Relaxed structures from a DFT study of interstitial O in amorphous InGaZnO4 of low density (5.53 g/cm³)

They can include metastable forms and reference structures, such as a clean host or a free molecule. Learned potentials proposed many of the starting structures, and made any amorphous part.

A periodic cell (Ga24In24O97Zn24), relaxed in r2SCAN:
169
Lattice="13.19 0 0 0 13.19 0 0 0 13.19" pbc="T T T"
O 1.661 3.636 0.046
In 8.003 4.734 0.16
Zn 8.362 7.644 0.155
O 5.59 0.909 0.384
In 11.378 4.691 0.389
Zn 12.837 7.71 0.4
O 11.279 11.632 0.355
Ga 3.119 7.18 0.498
O 0.33 0.686 0.575
O 9.664 8.918 0.648
Ga 5.735 9.392 0.597
Zn 9.416 12.552 0.584
O 9.906 1.235 0.673
O 4.414 3.799 0.687
O 4.577 8.043 1.181
O 7.392 2.994 1.252
Zn 11.736 1.181 1.468
O 7.614 6.397 1.54
O 0.652 11.151 1.623
O 9.741 4.67 1.694
Zn 1.382 4.426 1.793
O 2.353 6.209 1.834
O 3.334 12.562 1.832
O 12.721 4.734 2.044
Ga 12.046 11.265 1.991
Zn 1.454 12.956 2.002
O 8.747 11.541 2.051
In 6.441 1.274 2.223
O 13.118 7.837 2.26
O 6.695 9.18 2.256
In 9.181 2.674 2.388
Ga 4.194 3.834 2.496
In 9.035 9.553 2.555
In 5.94 7.093 2.662
O 11.586 12.803 2.947
O 11.22 2.422 2.98
O 2.512 3.57 3.104
Ga 1.382 7.099 3.125
O 11.151 10.151 3.149
O 5.158 5.237 3.177
O 6.074 12.628 3.204
O 8.206 1.134 3.338
In 9.098 5.918 3.34
O 5.37 2.655 3.415
O 9.786 7.841 3.449
Ga 4.273 12.337 3.387
Zn 11.693 8.282 3.511
O 0.885 0.791 3.554
Ga 11.956 4.046 3.555
In 8.115 12.362 3.848
Ga 6.06 9.933 3.88
Zn 12.242 1.068 4.111
O 8.332 3.942 4.065
O 4.399 10.662 4.103
Ga 6.508 4.409 4.234
O 2.244 8.298 4.238
O 10.869 5.224 4.422
O 7.165 6.301 4.362
O 3.681 0.479 4.49
O 0.923 5.89 4.526
O 7.726 10.341 4.505
Zn 11.122 11.577 4.541
O 5.409 8.315 4.588
Zn 1.633 4.089 4.736
O 13.013 3.296 4.936
Ga 1.968 0.906 4.958
Zn 3.616 9.197 5.217
O 12.488 8.037 5.316
In 4.747 2.044 5.381
O 9.437 12.037 5.502
Zn 12.084 6.125 5.631
Zn 1.246 7.528 5.663
O 5.847 3.726 5.82
Ga 6.508 7.369 5.767
O 11.675 1.079 5.935
O 2.503 2.557 5.877
Zn 9.083 3.78 5.957
O 12.18 11.031 5.993
O 1.669 12.918 6.337
Ga 12.217 2.756 6.543
O 7.939 8.243 6.528
In 8.354 10.387 6.702
O 8.724 1.942 6.785
O 8.156 5.277 6.88
In 11.891 9.156 6.923
In 10.02 0.277 6.95
O 5.428 6.609 7.008
O 4.912 0.826 7.053
O 10.78 3.765 7.06
O 10.734 6.756 7.133
O 3.455 9.567 7.148
Zn 6.275 4.897 7.314
O 6.512 11.182 7.255
O 13.05 5.318 7.367
Ga 8.897 6.887 7.399
In 0.042 12.089 7.403
O 1.343 7.584 7.515
Ga 1.969 2.862 7.673
O 10.056 9.601 7.775
In 3.166 13.027 7.77
O 0.233 2.332 7.904
Ga 11.334 5.229 8.044
O 2.422 4.532 8.152
Ga 2.038 9.129 8.216
O 0.305 10.039 8.169
Zn 6.866 12.777 8.178
Zn 5.094 10.263 8.254
O 8.838 12.33 8.329
Ga 1.296 5.974 8.411
O 11.578 12.967 8.418
Zn 5.158 2.04 8.572
In 8.276 2.429 8.708
Zn 4.951 7.377 8.723
O 3.089 1.811 8.791
O 5.478 3.921 8.859
O 3.927 11.643 9.059
O 1.259 12.812 9.061
O 6.724 1.147 9.223
O 8.907 7.299 9.201
O 3.22 6.711 9.416
O 5.847 8.938 9.382
Zn 3.824 4.845 9.51
Ga 10 8.862 9.506
In 12.783 1.091 9.594
O 8.225 4.239 9.578
O 10.899 2.377 9.742
O 11.723 8.094 9.832
O 9.692 1.46 9.947
O 11.217 5.242 9.859
In 10.087 12.381 10.039
O 5.952 6.287 10.105
O 1.926 9.092 10.095
O 0.797 6.335 10.227
Ga 6.571 4.615 10.278
In 13.013 9.751 10.325
O 11.077 10.57 10.318
Ga 2.796 1.848 10.649
In 7.264 7.85 10.554
In 2.546 11.76 10.604
Zn 9.458 5.274 10.669
Ga 12.213 6.529 10.696
Ga 2.279 7.332 10.919
O 8.852 9.32 10.899
O 0.969 1.955 10.971
O 3.594 3.479 10.976
O 11.581 0.336 11.266
O 3.378 0.351 11.483
O 0.648 11.392 11.464
O 8.376 6.345 11.899
O 9.003 11.867 11.939
In 10.418 2.049 11.955
O 6.578 3.972 11.951
Zn 7.528 10.633 12.061
O 9.757 3.999 12.243
O 3.257 6.105 12.184
In 10.478 10.041 12.322
O 12.06 6.323 12.515
O 6.878 8.732 12.518
O 12.552 9.254 12.46
O 3.173 10.9 12.452
Zn 12.674 12.553 12.486
Ga 3.246 4.301 12.569
O 1.838 8.138 12.734
Ga 0.596 2.249 12.752
Zn 5.817 2.649 12.973
O 12.083 2.801 13.046
In 1.34 10.174 13.121
O 5.93 11.1 13.175
In 4.35 12.504 13.162

A periodic cell (Ga24In24O97Zn24), relaxed in HSE06:
169
Lattice="13.19 0 0 0 13.19 0 0 0 13.19" pbc="T T T"
O 1.661 3.632 0.054
Zn 8.389 7.632 0.132
In 8.003 4.723 0.161
O 5.625 0.886 0.38
In 11.374 4.681 0.397
Zn 12.745 7.727 0.425
O 11.289 11.615 0.355
Ga 3.132 7.187 0.489
O 0.332 0.688 0.575
O 9.693 8.914 0.624
Ga 5.761 9.374 0.582
Zn 9.429 12.536 0.586
O 9.915 1.222 0.678
O 4.406 3.763 0.681
O 4.61 8.022 1.162
O 7.403 2.991 1.259
Zn 11.737 1.177 1.477
O 7.63 6.39 1.528
O 0.66 11.145 1.594
O 9.741 4.662 1.698
Zn 1.386 4.465 1.784
O 2.337 6.256 1.829
O 3.354 12.576 1.83
O 12.717 4.73 2.035
Ga 12.062 11.262 1.99
Zn 1.464 12.951 1.999
O 8.755 11.53 2.066
In 6.45 1.274 2.221
O 6.711 9.169 2.243
O 13.094 7.847 2.269
In 9.182 2.675 2.4
Ga 4.203 3.817 2.489
In 9.057 9.548 2.519
In 5.959 7.076 2.637
O 11.614 12.805 2.942
O 11.22 2.435 2.978
O 2.519 3.605 3.095
O 5.19 5.217 3.135
Ga 1.37 7.13 3.126
O 11.156 10.163 3.152
O 6.08 12.644 3.209
O 8.218 1.116 3.313
In 9.097 5.915 3.329
O 5.358 2.628 3.406
O 9.771 7.843 3.421
Ga 4.285 12.339 3.384
Zn 11.679 8.291 3.531
O 0.902 0.775 3.57
Ga 11.954 4.062 3.552
In 8.105 12.354 3.845
Ga 6.057 9.906 3.857
Zn 12.257 1.09 4.104
O 8.331 3.938 4.071
O 4.411 10.657 4.078
Ga 6.514 4.409 4.226
O 7.163 6.294 4.343
O 2.196 8.328 4.261
O 10.868 5.249 4.394
O 3.688 0.464 4.501
O 0.917 5.902 4.504
O 7.698 10.35 4.509
Zn 11.112 11.605 4.529
O 5.401 8.295 4.558
Zn 1.624 4.098 4.722
O 13.002 3.304 4.933
Ga 1.98 0.891 4.971
Zn 3.599 9.211 5.202
In 4.734 2.044 5.371
O 12.444 8.051 5.356
O 9.417 12.031 5.509
Zn 11.998 6.15 5.671
Ga 6.488 7.351 5.745
Zn 1.203 7.498 5.668
O 5.814 3.731 5.791
O 11.651 1.091 5.92
O 2.498 2.554 5.874
Zn 9.05 3.762 5.993
O 12.188 11.101 5.992
O 1.687 12.923 6.361
Ga 12.21 2.753 6.536
O 7.925 8.219 6.497
In 8.332 10.339 6.654
O 8.726 1.931 6.829
In 10.028 0.271 6.949
O 8.106 5.265 6.878
In 11.888 9.251 6.899
O 4.89 0.854 7.048
O 5.413 6.62 7.001
O 10.782 3.761 7.056
O 3.45 9.585 7.144
O 10.68 6.703 7.151
Zn 6.223 4.891 7.302
O 6.561 11.162 7.32
O 13.025 5.345 7.389
Ga 8.858 6.862 7.396
In 0.064 12.113 7.421
O 1.387 7.569 7.512
Ga 1.966 2.861 7.667
O 10.046 9.61 7.748
In 3.177 13.041 7.784
O 0.232 2.332 7.891
Ga 11.318 5.208 8.067
O 0.301 10.047 8.15
O 2.392 4.53 8.166
Ga 2.037 9.129 8.202
Zn 6.921 12.75 8.245
Zn 5.089 10.261 8.275
Ga 1.276 5.978 8.423
O 8.882 12.41 8.387
O 11.606 12.993 8.415
Zn 5.161 2.037 8.577
Zn 4.956 7.364 8.74
O 3.08 1.818 8.795
In 8.281 2.376 8.754
O 5.466 3.922 8.868
O 3.915 11.655 9.065
O 1.266 12.83 9.072
O 8.872 7.334 9.174
O 6.71 1.139 9.254
O 3.226 6.702 9.444
O 5.836 8.931 9.405
Zn 3.8 4.829 9.518
Ga 9.993 8.858 9.482
In 12.793 1.111 9.597
O 8.222 4.203 9.573
O 10.941 2.388 9.775
O 11.708 8.103 9.849
O 11.207 5.258 9.876
O 9.755 1.506 9.972
O 5.984 6.281 10.101
O 1.904 9.088 10.072
In 10.13 12.4 10.056
O 0.784 6.351 10.235
Ga 6.577 4.607 10.275
In 13.014 9.746 10.314
O 11.093 10.582 10.308
In 7.271 7.848 10.549
Ga 2.791 1.848 10.65
In 2.547 11.788 10.611
Zn 9.457 5.207 10.693
Ga 12.203 6.54 10.709
Ga 2.277 7.34 10.92
O 8.87 9.318 10.889
O 0.971 1.95 10.983
O 3.584 3.471 10.986
O 11.6 0.338 11.271
O 0.653 11.378 11.45
O 3.391 0.362 11.483
O 6.593 3.96 11.947
O 8.387 6.32 11.895
O 9.022 11.857 11.937
In 10.436 2.034 11.984
Zn 7.532 10.633 12.037
O 3.245 6.089 12.199
O 9.757 3.968 12.271
In 10.487 10.045 12.297
O 3.161 10.939 12.448
O 12.031 6.321 12.526
O 6.905 8.725 12.508
O 12.563 9.251 12.45
Zn 12.688 12.541 12.488
Ga 3.241 4.292 12.575
O 1.9 8.17 12.703
Ga 0.596 2.251 12.761
Zn 5.826 2.639 12.974
O 12.089 2.807 13.05
In 1.348 10.169 13.096
O 5.921 11.077 13.149
In 4.365 12.504 13.163

A periodic cell (Ga24In24O97Zn24, charge -1, net moment 1 μB), relaxed in r2SCAN:
169
Lattice="13.19 0 0 0 13.19 0 0 0 13.19" pbc="T T T"
O 1.662 3.635 0.02
O 5.902 11.088 0.017
In 8.005 4.736 0.149
Zn 8.365 7.64 0.161
O 5.584 0.912 0.37
In 11.367 4.675 0.367
Zn 12.818 7.708 0.404
O 11.314 11.648 0.355
Ga 3.118 7.178 0.495
O 0.345 0.707 0.553
Ga 5.719 9.382 0.622
Zn 9.439 12.575 0.608
O 9.912 1.254 0.692
O 4.424 3.801 0.669
O 9.688 8.883 0.672
O 4.567 8.034 1.202
O 7.391 2.998 1.25
Zn 11.745 1.218 1.42
O 7.617 6.389 1.542
O 0.677 11.153 1.627
O 9.745 4.666 1.707
Zn 1.395 4.417 1.769
O 2.354 6.207 1.829
O 3.336 12.56 1.813
O 12.735 4.721 2.002
Ga 12.069 11.274 1.989
Zn 1.459 12.975 1.978
O 8.766 11.54 2.071
In 6.447 1.271 2.206
O 13.117 7.829 2.261
O 6.697 9.175 2.268
In 9.187 2.669 2.387
Ga 4.213 3.835 2.479
In 9.05 9.554 2.565
In 5.954 7.089 2.669
O 11.594 12.801 2.948
O 11.234 2.433 2.966
O 2.528 3.576 3.085
Ga 1.389 7.103 3.119
O 11.175 10.147 3.142
O 5.177 5.23 3.177
O 6.074 12.628 3.188
O 8.197 1.142 3.352
O 5.373 2.647 3.396
In 9.118 5.909 3.362
Ga 4.274 12.334 3.368
O 0.889 0.807 3.531
Ga 11.967 4.06 3.525
O 9.778 7.849 3.479
Zn 11.691 8.272 3.516
Ga 6.067 9.932 3.893
In 8.112 12.364 3.852
Zn 12.243 1.074 4.083
O 8.356 3.933 4.11
O 4.402 10.662 4.094
Ga 6.534 4.413 4.24
O 2.256 8.311 4.222
O 10.937 5.295 4.364
O 7.175 6.308 4.361
O 3.668 0.482 4.452
O 0.953 5.902 4.528
O 7.723 10.351 4.522
Zn 11.135 11.58 4.531
O 5.414 8.314 4.599
Zn 1.647 4.095 4.715
Ga 1.961 0.901 4.945
O 13.024 3.315 4.909
Zn 3.625 9.199 5.22
In 4.731 2.053 5.347
O 12.511 8.054 5.314
O 9.448 12.043 5.486
Zn 12.119 6.132 5.63
Zn 1.265 7.55 5.658
O 5.855 3.721 5.811
Ga 6.519 7.367 5.777
O 11.674 1.092 5.907
O 2.502 2.564 5.851
O 12.17 11.045 6.007
Zn 9.001 3.709 6.095
O 1.659 12.919 6.323
Ga 12.215 2.768 6.503
O 7.933 8.264 6.541
In 8.364 10.418 6.736
In 10.038 0.261 6.948
O 8.147 5.318 6.86
In 11.896 9.161 6.924
O 4.878 0.829 7.001
O 8.767 1.93 6.98
O 10.803 3.805 7.016
O 5.422 6.601 6.997
O 10.746 6.778 7.119
O 3.456 9.566 7.146
Zn 6.291 4.888 7.318
O 6.5 11.186 7.26
O 13.06 5.347 7.363
Ga 8.91 6.909 7.392
In 0.031 12.113 7.419
O 1.347 7.604 7.511
Ga 1.977 2.876 7.65
O 10.059 9.574 7.777
In 3.158 13.043 7.764
O 0.237 2.354 7.861
Ga 11.341 5.249 8.029
O 2.426 4.548 8.13
Ga 2.038 9.148 8.221
O 0.302 10.055 8.174
Zn 6.89 12.78 8.178
Zn 5.095 10.268 8.266
O 8.854 12.264 8.299
Ga 1.308 5.992 8.406
O 11.563 12.992 8.421
Zn 5.211 2.063 8.486
Zn 4.962 7.365 8.715
O 3.097 1.832 8.761
O 5.452 3.936 8.835
In 8.536 2.229 9.027
O 3.897 11.633 9.045
O 1.258 12.844 9.049
O 6.705 1.152 9.163
O 8.92 7.278 9.201
O 3.219 6.718 9.414
O 5.837 8.93 9.393
Zn 3.826 4.852 9.498
Ga 9.997 8.862 9.518
In 12.729 1.178 9.563
O 8.242 4.185 9.551
O 10.838 2.43 9.67
O 11.212 5.246 9.844
O 11.725 8.096 9.837
O 5.979 6.261 10.073
O 1.91 9.092 10.095
In 10.023 12.403 10.111
Ga 6.59 4.574 10.233
O 0.797 6.334 10.223
In 12.99 9.767 10.323
O 11.045 10.58 10.324
O 9.053 1.024 10.627
Ga 2.799 1.864 10.613
Zn 9.431 5.281 10.639
In 7.262 7.832 10.558
In 2.52 11.789 10.588
Ga 12.212 6.526 10.691
O 0.973 2 10.924
Ga 2.275 7.34 10.916
O 8.842 9.281 10.907
O 3.6 3.488 10.961
O 11.634 0.369 11.218
O 3.361 0.37 11.472
O 0.639 11.389 11.456
In 10.35 2.047 11.884
O 6.576 3.982 11.932
O 8.366 6.356 11.896
Zn 7.509 10.592 12.12
O 9.022 11.725 12.064
O 9.755 4.039 12.242
O 3.259 6.109 12.179
In 10.469 10.038 12.345
O 3.161 10.917 12.427
O 12.068 6.319 12.509
O 6.856 8.713 12.539
O 12.551 9.254 12.466
Zn 12.673 12.578 12.457
Ga 3.252 4.3 12.554
Ga 0.579 2.264 12.702
O 1.847 8.146 12.731
Zn 5.836 2.642 12.942
O 12.057 2.789 12.993
In 1.336 10.181 13.11
In 4.342 12.51 13.142

A periodic cell (Ga24In24O97Zn24, charge -1, net moment 1 μB), relaxed in HSE06:
169
Lattice="13.19 0 0 0 13.19 0 0 0 13.19" pbc="T T T"
O 1.664 3.635 0.033
Zn 8.404 7.627 0.137
In 8.006 4.725 0.155
O 5.623 0.886 0.365
In 11.365 4.656 0.377
Zn 12.646 7.739 0.447
O 11.32 11.63 0.352
Ga 3.138 7.186 0.482
O 0.35 0.7 0.552
O 9.746 8.866 0.646
Ga 5.752 9.36 0.612
Zn 9.449 12.563 0.605
O 9.918 1.245 0.686
O 4.417 3.76 0.668
O 4.611 8.007 1.185
O 7.4 2.998 1.261
Zn 11.744 1.218 1.42
O 7.641 6.386 1.532
O 0.681 11.139 1.601
O 9.746 4.656 1.713
Zn 1.4 4.468 1.759
O 2.328 6.268 1.82
O 3.354 12.577 1.81
O 12.73 4.719 1.997
Ga 12.081 11.271 1.985
Zn 1.467 12.965 1.976
O 8.77 11.524 2.076
In 6.454 1.271 2.203
O 13.071 7.843 2.273
O 6.723 9.163 2.259
In 9.189 2.665 2.392
Ga 4.226 3.817 2.475
In 9.074 9.548 2.522
In 5.979 7.072 2.65
O 11.619 12.807 2.933
O 11.233 2.447 2.961
O 2.536 3.623 3.075
O 5.221 5.205 3.137
Ga 1.362 7.138 3.116
O 11.174 10.165 3.147
O 6.079 12.642 3.191
O 8.208 1.121 3.322
O 5.352 2.61 3.386
In 9.118 5.904 3.35
Ga 4.284 12.333 3.362
O 0.903 0.79 3.547
Ga 11.965 4.075 3.524
O 9.758 7.851 3.45
Zn 11.668 8.287 3.551
In 8.1 12.354 3.844
Ga 6.07 9.906 3.876
Zn 12.254 1.097 4.072
O 8.357 3.927 4.119
O 4.414 10.652 4.059
Ga 6.547 4.417 4.242
O 2.196 8.342 4.24
O 10.933 5.318 4.339
O 7.179 6.303 4.352
O 3.671 0.457 4.467
O 0.937 5.916 4.504
O 7.698 10.365 4.534
Zn 11.117 11.621 4.516
O 5.407 8.295 4.567
Zn 1.634 4.105 4.699
O 13.015 3.32 4.904
Ga 1.972 0.889 4.957
Zn 3.604 9.213 5.193
In 4.717 2.05 5.333
O 12.465 8.068 5.359
O 9.426 12.053 5.487
Zn 12.031 6.154 5.674
Zn 1.223 7.516 5.664
O 2.505 2.565 5.842
O 5.822 3.723 5.784
Ga 6.502 7.361 5.76
O 11.636 1.103 5.884
O 12.169 11.124 6.002
Zn 8.988 3.704 6.138
O 1.667 12.928 6.347
Ga 12.215 2.754 6.498
O 7.922 8.247 6.518
In 8.348 10.39 6.703
O 8.096 5.299 6.876
In 11.895 9.264 6.897
In 10.031 0.264 6.951
O 4.851 0.854 6.991
O 8.762 1.925 7.045
O 10.812 3.797 7.002
O 5.406 6.619 6.991
O 10.691 6.712 7.137
O 3.446 9.579 7.13
Zn 6.23 4.888 7.303
O 6.522 11.152 7.301
O 13.039 5.368 7.39
Ga 8.871 6.886 7.391
In 0.035 12.152 7.431
O 1.389 7.588 7.51
Ga 1.982 2.879 7.639
O 10.054 9.577 7.748
O 0.255 2.335 7.83
In 3.164 13.051 7.773
O 2.403 4.547 8.149
Ga 11.327 5.218 8.053
O 0.295 10.074 8.149
Ga 2.031 9.155 8.198
Zn 6.916 12.73 8.235
Zn 5.079 10.253 8.276
O 8.878 12.287 8.318
Ga 1.29 5.996 8.423
O 11.579 13.053 8.414
Zn 5.186 2.056 8.493
Zn 4.965 7.358 8.734
O 3.086 1.834 8.767
O 5.453 3.93 8.849
O 3.871 11.632 9.038
In 8.415 2.175 9.063
O 1.259 12.856 9.061
O 6.63 1.095 9.211
O 8.889 7.313 9.178
O 3.228 6.71 9.445
O 5.826 8.927 9.421
Zn 3.809 4.837 9.512
Ga 9.994 8.856 9.492
In 12.797 1.177 9.581
O 8.242 4.136 9.572
O 11.078 2.543 9.782
O 11.205 5.26 9.863
O 11.713 8.108 9.855
O 6.011 6.261 10.067
O 1.887 9.096 10.062
In 10.049 12.428 10.111
Ga 6.596 4.576 10.241
O 0.788 6.355 10.236
In 12.99 9.769 10.307
O 11.059 10.6 10.306
O 9.111 1.052 10.597
Ga 2.822 1.859 10.623
In 7.276 7.834 10.553
In 2.528 11.804 10.597
Zn 9.439 5.212 10.674
Ga 12.205 6.539 10.707
Ga 2.277 7.359 10.917
O 8.865 9.28 10.896
O 1.009 1.983 10.958
O 3.611 3.478 10.976
O 11.656 0.361 11.207
O 0.646 11.374 11.441
O 3.403 0.366 11.459
In 10.373 2.032 11.891
O 6.587 3.978 11.937
O 8.376 6.331 11.889
Zn 7.506 10.603 12.096
O 9.032 11.72 12.056
O 3.253 6.088 12.196
O 9.755 4.007 12.275
In 10.474 10.05 12.312
O 3.147 10.956 12.43
O 12.017 6.318 12.522
O 6.897 8.712 12.534
O 12.562 9.25 12.454
Zn 12.683 12.566 12.455
Ga 3.251 4.29 12.564
Ga 0.587 2.263 12.722
O 1.947 8.194 12.681
Zn 5.843 2.632 12.946
O 12.066 2.783 13.009
In 1.341 10.17 13.087
In 4.358 12.508 13.144
O 5.891 11.061 13.183

A periodic cell (Ga24In24O97Zn24, charge -1, net moment 1 μB), relaxed in HSE06:
169
Lattice="13.19 0 0 0 13.19 0 0 0 13.19" pbc="T T T"
O 1.665 3.633 0.042
Zn 8.503 7.612 0.133
In 8.009 4.718 0.162
O 5.654 0.857 0.346
In 11.372 4.651 0.375
O 11.318 11.619 0.353
Ga 3.149 7.18 0.476
O 0.351 0.693 0.554
Zn 12.113 7.876 0.554
Ga 5.781 9.333 0.624
Zn 9.465 12.562 0.605
O 9.926 1.237 0.681
O 4.418 3.706 0.671
O 9.997 8.733 0.655
O 4.653 7.967 1.175
O 7.401 2.992 1.266
Zn 11.753 1.226 1.418
O 7.685 6.397 1.534
O 0.675 11.126 1.601
O 9.755 4.645 1.721
Zn 1.404 4.503 1.752
O 2.287 6.314 1.814
O 3.357 12.603 1.821
O 12.729 4.713 1.999
Ga 12.08 11.268 1.99
O 8.748 11.465 2.024
Zn 1.464 12.951 1.975
In 6.456 1.26 2.195
O 12.953 7.858 2.271
O 6.753 9.149 2.267
In 9.194 2.656 2.389
Ga 4.233 3.791 2.475
In 9.103 9.512 2.495
In 6.001 7.052 2.646
O 11.613 12.807 2.929
O 11.237 2.444 2.961
O 2.538 3.648 3.072
O 5.245 5.18 3.111
Ga 1.272 7.174 3.078
O 11.153 10.173 3.157
O 6.08 12.632 3.184
O 8.228 1.082 3.281
O 5.352 2.584 3.393
In 9.12 5.886 3.358
Ga 4.286 12.329 3.367
O 0.905 0.784 3.547
Ga 11.965 4.077 3.525
O 9.741 7.843 3.471
Zn 11.643 8.303 3.626
In 8.102 12.32 3.81
Ga 6.071 9.889 3.876
O 4.412 10.635 4.033
Zn 12.258 1.097 4.069
O 8.357 3.908 4.123
Ga 6.55 4.403 4.245
O 2.144 8.361 4.211
O 10.926 5.308 4.353
O 7.178 6.289 4.357
O 3.674 0.441 4.488
O 0.896 5.93 4.481
O 7.688 10.362 4.544
Zn 11.111 11.637 4.519
O 5.398 8.277 4.556
Zn 1.625 4.124 4.686
O 13.017 3.325 4.907
Ga 1.973 0.893 4.957
Zn 3.579 9.206 5.158
In 4.717 2.04 5.344
O 12.459 8.068 5.395
O 9.416 12.06 5.471
Zn 12.031 6.145 5.687
Zn 1.226 7.505 5.655
O 2.508 2.574 5.839
O 5.809 3.724 5.785
Ga 6.494 7.356 5.76
O 11.631 1.111 5.877
O 12.162 11.14 6.002
Zn 8.996 3.71 6.146
O 1.665 12.94 6.352
Ga 12.215 2.757 6.5
O 7.914 8.245 6.512
In 8.338 10.393 6.701
In 10.019 0.274 6.933
O 8.087 5.295 6.877
In 11.895 9.286 6.909
O 4.859 0.851 7.006
O 8.754 1.933 7.045
O 10.816 3.797 7.02
O 5.407 6.625 7.006
O 10.679 6.699 7.142
O 3.454 9.582 7.101
Zn 6.221 4.887 7.305
O 6.514 11.15 7.306
O 13.04 5.377 7.402
Ga 8.862 6.883 7.388
In 0.032 12.168 7.428
O 1.415 7.585 7.501
Ga 1.983 2.889 7.636
O 10.045 9.58 7.741
O 0.259 2.337 7.827
In 3.162 13.052 7.779
Ga 11.329 5.222 8.072
O 0.304 10.087 8.128
O 2.396 4.553 8.169
Ga 2.04 9.166 8.174
Zn 6.904 12.737 8.227
Zn 5.077 10.245 8.279
O 8.871 12.29 8.296
Ga 1.287 6.009 8.439
O 11.571 13.076 8.405
Zn 5.181 2.064 8.507
O 3.085 1.839 8.762
Zn 4.986 7.362 8.756
O 5.456 3.94 8.861
O 3.855 11.617 9.033
In 8.406 2.179 9.064
O 1.252 12.863 9.065
O 6.626 1.096 9.218
O 8.878 7.323 9.169
O 5.84 8.939 9.45
Zn 3.804 4.838 9.531
O 3.243 6.716 9.458
Ga 10.006 8.842 9.477
In 12.805 1.184 9.584
O 8.249 4.139 9.581
O 11.094 2.555 9.793
O 11.729 8.113 9.825
O 11.221 5.277 9.882
O 1.897 9.121 10.032
O 6.027 6.276 10.093
In 10.068 12.44 10.073
Ga 6.605 4.587 10.251
O 0.791 6.383 10.255
In 13 9.773 10.286
O 11.072 10.619 10.27
O 9.121 1.047 10.582
Ga 2.823 1.852 10.62
In 7.3 7.842 10.577
In 2.523 11.789 10.603
Zn 9.461 5.192 10.692
Ga 12.207 6.569 10.74
Ga 2.299 7.385 10.916
O 8.93 9.245 10.926
O 1.014 1.983 10.964
O 3.62 3.465 10.979
O 11.661 0.357 11.206
O 3.413 0.36 11.445
O 0.636 11.366 11.437
In 10.38 2.023 11.888
O 6.587 3.978 11.944
O 8.39 6.322 11.893
Zn 7.486 10.656 12.135
O 9.034 11.716 12.051
O 3.265 6.058 12.211
O 9.75 3.986 12.286
In 10.481 10.073 12.27
O 12.558 9.242 12.431
O 11.898 6.362 12.539
O 3.112 10.982 12.455
Zn 12.689 12.561 12.455
Ga 3.26 4.27 12.572
O 2.08 8.244 12.621
O 7.003 8.736 12.585
Ga 0.595 2.26 12.729
Zn 5.855 2.61 12.934
O 12.072 2.778 13.01
In 1.311 10.13 13.082
In 4.342 12.509 13.15
O 5.859 11.034 13.182
